Relaxed surfaces of Ba3PdCd3 (Imm2)

Miller indices refer to the conventional cell with roughly a = 4.5 Å, b = 5.0 Å, c = 20.6 Å. A slab's termination, or an adsorbate's site, needn't be the most stable one. Unless it was free, the lattice is the bulk crystal's, which may come from another functional.

A (001) slab (6 Ba, 6 Cd and 2 Pd atoms), relaxed in PBEsol with the first 6 atoms held:
14
Lattice="4.5435 0 0 0 4.9921 0 0 0 33.7251" pbc="T T F"
Pd 2.272 0 13.298
Cd 2.272 2.496 14.543
Ba 0 0 15.421
Ba 2.272 2.496 18.304
Cd 0 0 19.382
Cd 0 2.496 20.985
Ba 0 0 7.897
Cd 2.272 2.496 9.007
Cd 2.272 0 10.574
Ba 0 2.496 11.924
Ba 2.272 0 22.301
Pd 0 2.496 23.717
Cd 0 0 24.904
Ba 2.272 2.496 25.805
